Relaxed structures from a DFT study of interstitial C in ScAl7N8 (Cm)

They can include metastable forms and reference structures, such as a clean host or a free molecule. Learned potentials proposed many of the starting structures, and made any amorphous part.

A periodic cell (Al28CN32Sc4), relaxed in r2SCAN:
65
Lattice="-5.0116 6.3218 5.4805 5.0116 6.3218 -5.4805 -5.0257 6.3218 -5.484" pbc="T T T"
Al -0.019 11.059 -8.23
Al -2.533 15.807 -7.634
N -0.637 9.49 -7.424
Al -2.516 9.489 -7.319
Al -2.461 12.675 -7.324
N -0.558 12.665 -7.322
C -3.395 15.792 -5.89
Al 0.03 6.366 -5.485
N -3.08 9.491 -5.486
Sc -0.007 9.491 -5.498
N 2.067 9.49 -5.516
N -2.947 12.692 -5.481
Al -2.505 7.909 -4.57
Al 2.545 7.893 -4.626
Al -2.504 11.072 -4.57
N -0.633 7.831 -4.534
N -5.616 7.982 -4.545
N -5.617 10.999 -4.544
N -0.633 11.151 -4.534
N -5.733 14.303 -4.469
N -5.723 17.314 -4.474
Al -2.324 14.067 -4.369
N 1.895 7.84 -2.853
Al -5.021 7.918 -2.775
N -3.129 7.911 -2.768
Al -0.023 7.902 -2.774
Al -5.022 11.062 -2.775
N -3.131 11.07 -2.769
Al -0.024 11.078 -2.773
N -3.119 4.779 -2.68
Al 0.053 4.788 -2.683
N 1.934 4.763 -2.683
Al -5.033 14.242 -2.748
N -3.12 14.204 -2.684
N -5.675 9.489 -2.007
Al -2.462 3.169 -1.864
N -0.651 6.355 -1.924
Al -2.552 9.491 -1.876
N -0.671 9.49 -1.921
N -0.652 12.627 -1.928
N -0.548 3.169 -1.849
Al -2.536 6.371 -1.827
Al -7.472 12.625 -1.84
N -5.569 12.637 -1.839
Al -2.536 12.611 -1.832
Al 0 3.169 0.001
Al -4.985 6.294 -0.007
N -3.064 6.339 -0.017
Sc -0.005 6.385 0.006
Sc -5.172 9.494 0.007
N -2.994 9.49 -0.024
Al -0.32 9.483 -0.019
N -7.961 12.612 0.001
N -3.059 12.64 -0.02
Sc -0.007 12.597 0.003
N -7.345 9.499 0.41
Al -2.468 4.765 0.858
N -5.48 7.733 1.034
Al -2.581 7.916 0.955
Al -2.575 11.062 0.953
N -5.477 11.253 1.038
Al -7.332 11.242 1.116
N -3.117 4.813 2.635
Al -4.961 7.872 2.796
N -3.08 7.892 2.8

A periodic cell (Al28CN32Sc4, charge +1, atomic moments summing to 0.6 μB), relaxed in r2SCAN:
65
Lattice="-5.0116 6.3218 5.4805 5.0116 6.3218 -5.4805 -5.0257 6.3218 -5.484" pbc="T T T"
Al -0.008 11.054 -8.236
N -0.632 9.489 -7.434
Al -2.511 9.489 -7.325
Al -2.452 12.664 -7.323
N -0.55 12.658 -7.326
C -3.433 15.793 -5.847
Al 0.034 6.366 -5.492
Al -5.024 9.491 -5.479
N -3.077 9.492 -5.491
Sc -0.017 9.491 -5.499
N 2.056 9.49 -5.505
N -2.949 12.679 -5.488
Al -2.503 7.919 -4.573
Al 2.538 7.899 -4.615
Al -2.503 11.064 -4.573
N -0.631 7.823 -4.534
N -5.625 7.988 -4.534
N -5.627 10.991 -4.533
N -0.631 11.16 -4.533
N -5.706 14.303 -4.487
N -5.701 17.316 -4.489
Al -2.309 13.995 -4.354
Al -5.02 7.911 -2.772
N -3.131 7.907 -2.77
Al -0.029 7.895 -2.777
N 1.894 7.852 -2.82
Al -5.022 11.068 -2.772
N -3.132 11.074 -2.77
Al -0.029 11.084 -2.776
Al -5.021 14.247 -2.755
N -3.104 4.771 -2.686
Al 0.055 4.779 -2.687
N 1.936 4.765 -2.69
N -3.104 14.213 -2.69
Al -7.519 9.484 -2.177
N -5.671 9.489 -1.976
N -0.653 6.346 -1.935
Al -2.557 9.491 -1.907
N -0.677 9.49 -1.939
N -0.653 12.635 -1.937
Al -2.456 3.169 -1.843
N -0.544 3.169 -1.847
Al -2.536 6.368 -1.821
Al -7.464 12.636 -1.838
N -5.562 12.643 -1.844
Al -2.536 12.613 -1.826
Al -0.449 9.486 -0.053
Al -4.981 6.295 -0.012
N -3.061 6.335 -0.008
Sc -0.008 6.364 -0.004
Sc -5.099 9.493 0.003
N -2.95 9.49 -0.027
N -7.962 12.626 -0.005
N -3.058 12.644 -0.012
Sc -0.008 12.615 -0.006
N -7.478 9.501 0.444
Al -2.475 4.758 0.869
N -5.485 7.759 1.016
Al -2.562 7.897 0.963
Al -2.559 11.082 0.962
N -5.482 11.227 1.019
Al -7.318 11.313 1.131
N -3.117 4.799 2.669
Al -4.959 7.88 2.793
N -3.077 7.891 2.791

A periodic cell (Al56CN64Sc8, charge +2), relaxed in r2SCAN:
129
Lattice="-10.0372 -6.3218 -0.0035 10.0372 -6.3218 0.0035 0.0141 -6.3218 10.9645" pbc="T T T"
Al 0.032 -9.483 0.002
N 1.984 -9.483 0.005
N 7.042 -6.355 0.025
Sc 9.921 -6.41 0.04
N -8.065 -6.35 -0.003
Al -4.973 -6.315 0.014
N -2.995 -6.289 0.023
N 1.973 -6.294 0.002
Al 5.064 -6.329 0.017
Sc -0.116 -6.233 0.036
Al -2.468 -11.05 0.941
Al 2.508 -11.095 0.932
Al -7.443 -7.87 0.926
Al -2.468 -7.915 0.942
Al 2.509 -7.871 0.932
Al 2.595 -4.773 0.929
N -0.569 -10.998 0.965
N -0.569 -7.967 0.964
Al 7.426 -7.999 0.975
N -5.579 -7.804 0.974
N 4.4 -7.786 0.981
N -5.637 -4.857 0.977
N 4.458 -4.84 0.977
Al -2.611 -4.645 0.972
N -0.619 -4.405 1.111
N -0.619 -1.916 1.111
C -1.147 -3.162 1.826
Al -4.98 -11.081 2.743
N -3.074 -11.071 2.747
Al 0.036 -11.025 2.738
N -8.049 -7.906 2.748
Al -4.98 -7.884 2.743
N -3.074 -7.894 2.747
Al 0.036 -7.941 2.737
Al 4.991 -7.864 2.747
Al -5.046 -4.78 2.744
Al 0.164 -14.116 2.812
N 1.935 -11.052 2.755
N 1.935 -7.914 2.755
N 6.886 -7.84 2.778
N -3.152 -4.803 2.774
Al 0.164 -4.849 2.812
N 1.988 -4.736 2.752
N -0.653 -3.161 3.271
N -0.63 -9.483 3.532
Al -2.516 -9.483 3.636
Al 7.388 -9.483 3.56
N -5.649 -6.338 3.552
N 4.388 -6.306 3.555
Al -2.467 -12.629 3.657
N -0.527 -12.632 3.66
Al 2.534 -12.621 3.659
Al -7.423 -9.482 3.667
N -5.53 -9.483 3.656
Al 2.575 -9.483 3.656
N 4.492 -9.483 3.655
Al -2.467 -6.336 3.657
N -0.527 -6.333 3.66
Al 2.534 -6.344 3.658
N -8.055 -9.483 5.448
Sc 9.934 -9.482 5.388
Sc -5.018 -12.635 5.482
N -2.943 -12.638 5.476
Al 0.043 -12.635 5.525
N 1.981 -12.639 5.493
Al -4.976 -9.483 5.507
N -3.026 -9.483 5.49
Sc -0.006 -9.482 5.475
N 2.065 -9.483 5.476
Al 5.057 -9.483 5.503
N 7.045 -9.483 5.459
Sc -5.018 -6.331 5.482
N -2.943 -6.327 5.476
Al 0.043 -6.329 5.524
N 1.981 -6.327 5.492
Al -2.469 -14.203 6.416
N -0.571 -14.156 6.446
Al 2.527 -14.245 6.416
Al -2.467 -11.075 6.419
Al 7.569 -11.084 6.419
Al -7.51 -11.042 6.412
Al 2.564 -11.047 6.419
Al -2.467 -7.89 6.418
Al 2.564 -7.918 6.419
N -0.571 -4.809 6.446
N -0.582 -11.158 6.468
N -5.624 -10.963 6.452
N 4.448 -10.969 6.463
N -5.624 -8.003 6.452
N 4.448 -7.996 6.462
N -0.582 -7.807 6.468
Al -4.975 -14.234 8.219
N -3.065 -14.233 8.229
Al 0.033 -14.212 8.228
N 1.93 -14.203 8.229
Al -10.004 -11.075 8.225
N -8.107 -11.085 8.225
N -3.087 -11.054 8.218
Al 0.048 -11.091 8.208
N 1.948 -11.071 8.231
Al 5.062 -11.053 8.222
N 6.973 -11.055 8.232
Al -5.004 -11.045 8.212
Al -5.004 -7.921 8.212
N -3.087 -7.912 8.217
Al 0.047 -7.875 8.208
N 1.948 -7.895 8.23
N -0.611 -12.638 9.05
N -5.671 -9.483 8.989
N 4.429 -9.483 9.014
N -0.611 -6.328 9.049
Al -2.43 -15.805 9.127
N -0.518 -15.805 9.133
Al 2.49 -15.805 9.097
Al 7.527 -12.654 9.111
Al -7.473 -12.644 9.137
N -5.544 -12.644 9.145
Al -2.51 -12.634 9.108
Al 2.564 -12.643 9.14
N 4.493 -12.644 9.148
Al -2.482 -9.483 9.109
N -0.528 -9.483 9.129
Al 2.567 -9.483 9.075
Al 0.206 -9.482 10.832
Sc 4.907 -15.805 10.936
N -3.061 -9.483 10.887
Sc 5.043 -9.483 10.949
N -2.924 -15.804 10.958
N 2.06 -9.483 10.957

A periodic cell (Al56CN64Sc8, charge +4), relaxed in r2SCAN:
129
Lattice="-10.0372 -6.3218 -0.0035 10.0372 -6.3218 0.0035 0.0141 -6.3218 10.9645" pbc="T T T"
N 2.024 -9.483 0.004
N -8.058 -6.353 -0.001
N -2.984 -6.323 0.005
N 1.98 -6.291 0.003
N 7.053 -6.32 0.008
Sc -0.094 -6.25 0.021
Sc -0.094 -0.071 0.022
Al 2.53 -11.099 0.93
Al -2.443 -11.03 0.943
Al -7.436 -7.876 0.924
Al -2.443 -7.935 0.944
Al 2.53 -7.867 0.93
Al 7.285 -7.916 0.929
Al 2.602 -4.768 0.927
Al -2.751 -4.728 0.926
N -0.542 -10.999 0.96
N -0.542 -7.966 0.959
N -5.58 -7.816 0.973
N 4.442 -7.777 0.971
N -5.595 -4.867 0.967
N 4.458 -4.828 0.976
N -0.62 -4.346 1.143
N -0.619 -1.976 1.143
C -0.704 -3.16 1.825
Al -4.968 -11.072 2.738
N -3.063 -11.072 2.738
Al 0.062 -11.006 2.735
Al 0.063 -7.959 2.735
N -8.056 -7.904 2.747
Al -4.968 -7.893 2.738
N -3.063 -7.894 2.739
Al 4.993 -7.854 2.745
Al -5.045 -4.79 2.742
N -3.114 -4.772 2.749
N 1.965 -11.05 2.752
N 1.965 -7.915 2.752
N 6.924 -7.873 2.753
N 1.981 -4.74 2.75
Al 0.181 -14.026 2.86
Al 0.18 -4.939 2.86
N -0.654 -3.161 3.193
N -0.617 -9.482 3.53
N -5.626 -6.342 3.547
Al -2.503 -9.483 3.639
Al 7.221 -9.483 3.641
N 4.411 -6.302 3.55
Al -2.465 -12.616 3.662
N -0.535 -12.592 3.676
Al 2.559 -12.615 3.664
Al -7.413 -9.483 3.668
N -5.528 -9.483 3.65
Al 2.599 -9.483 3.66
N 4.544 -9.483 3.659
N -0.535 -6.373 3.676
Al 2.558 -6.35 3.664
Al -2.465 -6.349 3.662
N -8.063 -9.483 5.439
Sc 9.942 -9.482 5.405
Sc -5.015 -12.63 5.487
N -2.941 -12.642 5.474
Al 0.054 -12.626 5.538
N 1.987 -12.639 5.488
Al -4.969 -9.483 5.504
N -3.021 -9.483 5.486
Sc 0.006 -9.482 5.474
N 2.083 -9.482 5.47
Al 5.035 -9.482 5.537
N 7.053 -9.483 5.488
Sc -5.015 -6.335 5.487
N -2.941 -6.323 5.474
Al 0.054 -6.339 5.538
N 1.987 -6.326 5.487
Al -2.46 -14.192 6.428
N -0.563 -14.157 6.444
Al 2.534 -14.245 6.412
Al -2.467 -11.071 6.417
Al 7.577 -11.095 6.432
Al -7.503 -11.042 6.409
N -5.621 -10.96 6.447
Al 2.568 -11.048 6.418
N -5.621 -8.005 6.447
Al -2.467 -7.894 6.417
Al 2.568 -7.916 6.418
N -0.563 -4.808 6.443
N -0.583 -11.156 6.464
N 4.451 -10.976 6.469
N 4.451 -7.989 6.469
N -0.583 -7.808 6.465
Al -4.966 -14.236 8.22
N -3.056 -14.236 8.229
Al 0.049 -14.218 8.226
N 1.941 -14.202 8.224
Al -9.989 -11.069 8.223
N -8.097 -11.086 8.221
N -3.085 -11.057 8.226
Al 0.052 -11.098 8.192
N 1.948 -11.068 8.229
Al 5.071 -11.052 8.223
N 6.981 -11.051 8.233
Al -5.003 -11.049 8.205
Al -5.003 -7.917 8.204
N -3.085 -7.909 8.226
Al 0.052 -7.867 8.193
N 1.948 -7.898 8.229
N -5.655 -9.483 8.983
N 4.441 -9.483 9.018
Al -2.413 -15.805 9.126
N -0.502 -15.804 9.134
Al 2.503 -15.805 9.084
Al -7.469 -12.647 9.126
N -5.543 -12.648 9.14
Al -2.499 -12.643 9.088
N -0.6 -12.641 9.051
Al 2.568 -12.641 9.129
N 4.495 -12.64 9.143
Al 7.539 -12.645 9.092
Al -2.491 -9.483 9.106
N -0.551 -9.483 9.09
Al 2.586 -9.483 9.059
N -0.6 -6.325 9.051
Al 0.221 -9.483 10.724
Sc -4.97 -15.805 10.942
Sc 4.89 -15.805 10.92
N -3.026 -9.483 10.945
N -2.903 -15.804 10.956
Al 0.078 -15.804 10.957
Al -4.977 -12.666 10.957
Al 5.06 -12.621 10.96
N 2.044 -9.483 10.952

A periodic cell (Al56CN64Sc8, atomic moments summing to 1.2 μB), relaxed in r2SCAN:
129
Lattice="-10.0372 -6.3218 -0.0035 10.0372 -6.3218 0.0035 0.0141 -6.3218 10.9645" pbc="T T T"
N -2.969 -9.484 0.005
Al 0.013 -9.484 0.034
N 1.968 -9.484 0.019
N -7.981 -6.334 -0.001
Al -5.008 -6.328 0.026
N -3.058 -6.329 0.02
Sc -0.008 -6.318 0.015
N 2.058 -6.312 0.004
Al 5.031 -6.318 0.03
N 6.98 -6.318 0.024
Sc 10.027 -6.328 0.018
Al 0.023 -3.162 0.033
N 1.976 -3.162 0.023
Sc 5 -3.161 0.008
Al 2.531 -11.084 0.938
Al 2.533 -7.884 0.939
Al 7.559 -7.901 0.907
Al -2.477 -4.746 0.901
Al -2.49 -11.049 0.95
N -0.611 -10.972 0.985
N -0.611 -7.995 0.984
Al -7.495 -7.893 0.953
Al -2.491 -7.918 0.95
N -5.613 -7.811 0.998
N 4.409 -7.803 0.971
N -5.63 -4.843 0.966
Al 2.543 -4.752 0.957
N 4.426 -4.834 1.001
N -0.596 -4.646 0.994
N -0.597 -1.678 0.995
Al -0.007 -11.057 2.741
N 1.889 -11.074 2.736
Al -0.006 -7.912 2.741
N 1.889 -7.895 2.736
Al 5.013 -7.89 2.732
N 6.93 -7.857 2.685
Al -5.024 -4.759 2.726
N -3.107 -4.795 2.674
N -3.091 -11.082 2.768
Al -10.012 -7.923 2.754
N -8.109 -7.919 2.761
Al -5.002 -7.884 2.76
N -3.092 -7.887 2.768
Al 5.035 -4.762 2.764
Al 0.026 -4.723 2.757
N 1.929 -4.727 2.765
Al 7.515 -9.489 3.403
N -0.638 -9.484 3.546
N 4.35 -9.485 3.546
N -0.654 -3.163 3.545
Al 2.501 -12.642 3.641
Al -2.525 -9.484 3.644
Al 2.487 -9.485 3.586
N -5.652 -6.314 3.554
Al 2.501 -6.326 3.64
N 4.385 -6.332 3.556
Al -2.449 -12.658 3.66
N -0.538 -12.65 3.668
Al -7.483 -9.484 3.679
N -5.56 -9.484 3.668
Al -2.448 -6.311 3.659
N -0.536 -6.318 3.667
C 6.589 -9.518 5.142
Al 4.67 -9.489 5.436
N -2.919 -12.648 5.506
Al 0.067 -12.608 5.504
N 1.988 -12.635 5.487
Sc 5.034 -12.602 5.492
N -8.021 -9.483 5.491
Al -5.002 -9.482 5.511
N -3.044 -9.483 5.496
Sc 0.018 -9.483 5.471
N 2.108 -9.484 5.467
Sc 9.921 -9.48 5.539
Al 0.068 -6.358 5.503
Sc 5.029 -6.361 5.492
N -2.914 -6.32 5.506
N 1.991 -6.332 5.487
N 7.615 -9.472 5.993
Al 2.533 -14.239 6.424
Al -2.463 -11.054 6.427
Al -7.504 -11.048 6.421
Al -2.461 -7.911 6.428
N -0.447 -14.036 6.532
N -0.576 -11.13 6.476
Al 2.507 -11.076 6.453
N -5.606 -10.985 6.456
N 4.359 -10.989 6.509
N -5.605 -7.978 6.455
N 4.367 -7.983 6.503
Al 2.511 -7.893 6.452
N -0.574 -7.836 6.475
N -0.45 -4.926 6.527
Al -2.303 -14.04 6.595
Al 7.731 -11.236 6.59
Al -4.993 -11.051 8.221
Al 0.018 -11.076 8.247
N -3.078 -11.049 8.237
Al 5.047 -11.042 8.234
Al -4.994 -7.915 8.22
N -3.078 -7.917 8.237
Al 0.019 -7.889 8.246
Al 5.048 -7.924 8.233
N -3.08 -14.205 8.296
Al 0.091 -14.186 8.281
N 1.98 -14.206 8.264
Al -9.948 -11.101 8.275
N -8.059 -11.082 8.26
N 1.917 -11.077 8.259
N 6.957 -11.08 8.295
N 1.919 -7.889 8.258
N -5.628 -9.483 9.022
N 4.393 -9.483 9.037
Al -2.431 -15.805 9.146
N -0.509 -15.805 9.142
Al 2.533 -15.805 9.135
Al -7.444 -12.653 9.148
N -5.536 -12.65 9.143
N -0.633 -12.634 9.056
N 4.502 -12.638 9.149
Al -2.445 -9.482 9.135
Al 2.506 -9.483 9.131
N -0.632 -6.331 9.053
Al 7.52 -12.663 9.163
Al -2.517 -12.624 9.163
Al 2.594 -12.635 9.152
N -0.531 -9.482 9.156
Sc 5.011 -15.806 10.965
N -2.952 -9.484 10.952

A periodic cell (Al56CN64Sc8, charge -2), relaxed in r2SCAN:
129
Lattice="-10.0372 -6.3218 -0.0035 10.0372 -6.3218 0.0035 0.0141 -6.3218 10.9645" pbc="T T T"
Sc -5.06 -9.462 0.012
N -2.983 -9.505 0.003
Al -0.011 -9.475 0.004
Al 5.015 -6.367 0.033
N 1.971 -6.333 0.001
N 6.988 -6.296 0.013
Sc -4.854 -3.391 0.033
Al 0.014 -3.121 0.025
Al -5.458 -6.214 0.09
N -3.836 -5.521 0.161
Al -2.494 -11.047 0.939
Al 2.53 -7.9 0.899
N 4.444 -7.896 0.944
Al 2.48 -4.785 0.925
N -0.601 -10.974 0.994
Al 2.338 -10.997 0.996
N -0.543 -8.067 1.028
Al -2.417 -7.953 0.963
Al -7.565 -7.915 0.964
N -5.704 -7.821 1.016
Al 7.597 -7.85 0.952
N 4.395 -4.849 0.976
Al -2.404 -4.627 0.97
N -0.545 -1.604 1.008
N -5.937 -4.714 1.143
N -0.488 -4.533 1.057
Al -5.006 -7.866 2.736
Al 0.048 -7.928 2.746
Al 5.032 -7.912 2.713
Al -5.001 -4.768 2.722
Al 5.021 -4.767 2.732
Al 0.016 -14.227 2.772
N -3.1 -11.072 2.754
Al -0.049 -11.037 2.778
N 1.823 -11.044 2.832
N -8.123 -7.913 2.785
N -3.108 -7.886 2.758
N 1.953 -7.929 2.756
N 6.954 -7.876 2.759
N -3.076 -4.712 2.802
Al 0.059 -4.699 2.773
N 1.96 -4.725 2.784
N 4.396 -6.339 3.537
Al 2.492 -12.631 3.647
Al -2.545 -9.467 3.642
N -0.671 -9.465 3.561
N -5.661 -6.321 3.562
Al -2.442 -6.303 3.625
Al 2.514 -6.334 3.634
N -0.629 -3.139 3.578
Al -2.467 -12.639 3.659
N -0.559 -12.642 3.678
Al -7.448 -9.482 3.66
N -5.538 -9.483 3.665
Al 2.585 -9.49 3.655
N 4.494 -9.485 3.684
Al 7.522 -9.466 3.662
N -0.516 -6.317 3.656
N 1.991 -12.652 5.51
N -2.961 -12.642 5.478
Al 0.032 -12.647 5.51
N -7.948 -9.488 5.483
Al -4.989 -9.496 5.523
N -3.047 -9.481 5.493
Sc 0.008 -9.472 5.465
N 2.079 -9.484 5.483
Al 5.051 -9.482 5.511
N 6.997 -9.476 5.507
Sc -5.016 -6.332 5.484
N -2.951 -6.322 5.466
Al 0.024 -6.322 5.5
N 1.987 -6.324 5.498
Sc 5.006 -6.327 5.482
Sc 0.016 -3.17 5.485
Al -2.465 -14.215 6.411
Al 2.576 -14.247 6.436
N -0.579 -14.147 6.445
Al -7.474 -11.053 6.434
Al -2.46 -11.067 6.405
N -0.574 -11.141 6.433
Al 7.556 -11.077 6.423
Al 2.569 -11.05 6.425
Al -2.479 -7.886 6.418
Al 2.555 -7.922 6.425
N -5.594 -10.983 6.493
N 4.448 -10.975 6.471
N -5.585 -8.008 6.487
N 4.431 -8 6.473
N -0.595 -7.807 6.454
N -0.599 -4.841 6.46
Al -4.999 -14.23 8.24
N -3.089 -14.235 8.194
Al 0.082 -14.233 8.201
N 1.979 -14.25 8.231
N -8.131 -11.07 8.224
Al 0.086 -11.073 8.189
N 1.98 -11.071 8.224
Al 5.035 -11.058 8.244
N -3.05 -11.048 8.197
N 6.947 -11.049 8.235
N -3.077 -7.92 8.226
Al 0.014 -7.892 8.211
N 1.908 -7.903 8.216
Al 0.003 -4.754 8.218
Al -4.962 -11.091 8.281
Al -4.991 -7.954 8.268
N -0.493 -12.654 8.889
Al -2.377 -12.645 9.011
N 4.395 -9.484 9.032
N -0.641 -6.327 9.006
Al -2.47 -15.783 9.139
N -0.557 -15.805 9.119
Al -7.525 -12.653 9.091
N -5.658 -12.679 9.103
N 4.48 -12.658 9.148
Al 7.509 -12.646 9.122
N -5.616 -9.524 9.08
Al -2.4 -9.489 9.136
N -0.488 -9.49 9.114
Al 2.508 -9.48 9.121
Al 2.537 -15.827 9.152
Al 2.532 -12.659 9.171
N 1.894 -15.792 10.943
C -2.562 -12.624 10.918
Sc 10.034 -12.62 10.942
N -2.773 -9.351 10.947
N -7.966 -12.638 10.955
Sc -0.316 -12.613 10.961
N 1.979 -9.474 10.963

A periodic cell (Al56CN64Sc8, charge -1, atomic moments summing to 0.6 μB), relaxed in r2SCAN:
129
Lattice="-10.0372 -6.3218 -0.0035 10.0372 -6.3218 0.0035 0.0141 -6.3218 10.9645" pbc="T T T"
N -2.991 -9.536 0.001
Al -0.005 -9.484 0.012
Al 5.014 -6.356 0.034
Sc -0.255 -6.297 0.014
N 1.97 -6.331 0.006
N 6.978 -6.31 0.014
Sc -4.909 -3.321 0.043
N 1.967 -3.154 0.004
Sc 4.969 -3.153 0.017
Al 0.023 -3.119 0.024
Al -5.509 -6.239 0.064
N -3.795 -5.631 0.11
Al -2.497 -11.072 0.944
Al 2.519 -7.895 0.919
Al 2.481 -4.779 0.936
N -0.604 -10.982 0.996
Al 2.37 -10.999 1.006
N -0.549 -8.06 1.031
Al -2.415 -8.026 0.968
Al -7.563 -7.921 0.974
N 4.428 -7.881 0.952
Al 7.588 -7.858 0.951
N -5.698 -7.825 1.016
N 4.387 -4.853 0.982
Al -2.393 -4.614 0.955
N -0.555 -1.61 1.002
N -5.883 -4.735 1.127
N -0.493 -4.538 1.051
Al -5.012 -7.874 2.742
N -3.109 -7.894 2.75
Al 5.023 -7.903 2.724
Al 5.016 -4.767 2.737
Al 0.004 -14.229 2.772
N -3.105 -11.079 2.756
Al 5.012 -11.077 2.759
Al -0.045 -11.042 2.781
N 1.836 -11.044 2.826
N -8.133 -7.915 2.786
Al 0.036 -7.928 2.762
N 1.94 -7.925 2.765
N 6.943 -7.881 2.756
N -3.099 -4.722 2.761
Al 0.051 -4.697 2.779
N 1.95 -4.723 2.785
N 4.383 -6.336 3.539
Al -2.552 -9.478 3.649
N -0.676 -9.471 3.564
N -5.669 -6.324 3.563
Al -2.455 -6.308 3.623
Al 2.502 -6.329 3.641
N -0.648 -3.143 3.573
Al -2.475 -12.644 3.664
N -0.566 -12.644 3.682
Al 2.48 -12.636 3.656
Al -7.46 -9.481 3.667
N -5.549 -9.483 3.665
Al 2.568 -9.485 3.669
N 4.48 -9.478 3.69
Al 7.505 -9.474 3.653
N -0.53 -6.314 3.655
N 1.975 -12.65 5.514
Sc 5.003 -12.653 5.494
N -2.975 -12.644 5.484
Al 0.018 -12.646 5.516
N -7.971 -9.483 5.486
Al -5.002 -9.488 5.519
N -3.058 -9.482 5.499
Sc -0.012 -9.478 5.476
N 2.058 -9.485 5.491
Al 5.035 -9.481 5.52
N 6.982 -9.482 5.502
Sc 10.031 -9.487 5.49
N -2.967 -6.321 5.46
Al 0.012 -6.321 5.503
N 1.973 -6.322 5.501
Sc 4.991 -6.326 5.482
Al -2.48 -14.22 6.41
Al 2.555 -14.244 6.44
Al -2.477 -11.07 6.412
Al 2.552 -11.051 6.431
Al 7.546 -11.08 6.421
Al -7.495 -11.048 6.43
Al -2.49 -7.883 6.416
Al 2.539 -7.92 6.426
N -0.595 -14.142 6.46
N -0.592 -11.147 6.453
N -5.612 -10.975 6.482
N 4.431 -10.974 6.477
N -5.603 -8.007 6.491
N 4.417 -7.996 6.476
N -0.608 -7.806 6.458
N -0.609 -4.838 6.463
N -3.103 -14.241 8.204
Al 0.061 -14.231 8.213
N 1.958 -14.239 8.241
N -8.14 -11.064 8.226
N -3.073 -11.055 8.217
Al 0.065 -11.072 8.204
N 1.959 -11.072 8.233
Al 5.028 -11.055 8.245
N 6.939 -11.053 8.234
N -3.088 -7.919 8.227
Al 0.004 -7.888 8.213
N 1.901 -7.901 8.222
Al 5.024 -7.91 8.241
Al -0.008 -4.752 8.222
Al -4.989 -11.073 8.251
Al -5.002 -7.944 8.264
N -0.535 -12.65 8.933
Al -2.405 -12.662 9
N 4.385 -9.48 9.036
N -0.644 -6.325 9.019
Al -2.474 -15.798 9.14
N -0.561 -15.804 9.133
N -5.656 -12.658 9.097
Al -7.533 -12.647 9.08
Al 7.505 -12.647 9.124
N -5.629 -9.518 9.083
Al -2.416 -9.479 9.132
N -0.504 -9.486 9.124
Al 2.5 -9.48 9.122
Al 2.519 -15.821 9.151
Al 2.534 -12.653 9.17
N 4.471 -12.654 9.154
Sc 0.015 -18.944 10.944
N -2.819 -9.37 10.948
N 1.908 -15.795 10.959
C -2.577 -12.666 10.956
N -7.932 -12.635 10.959
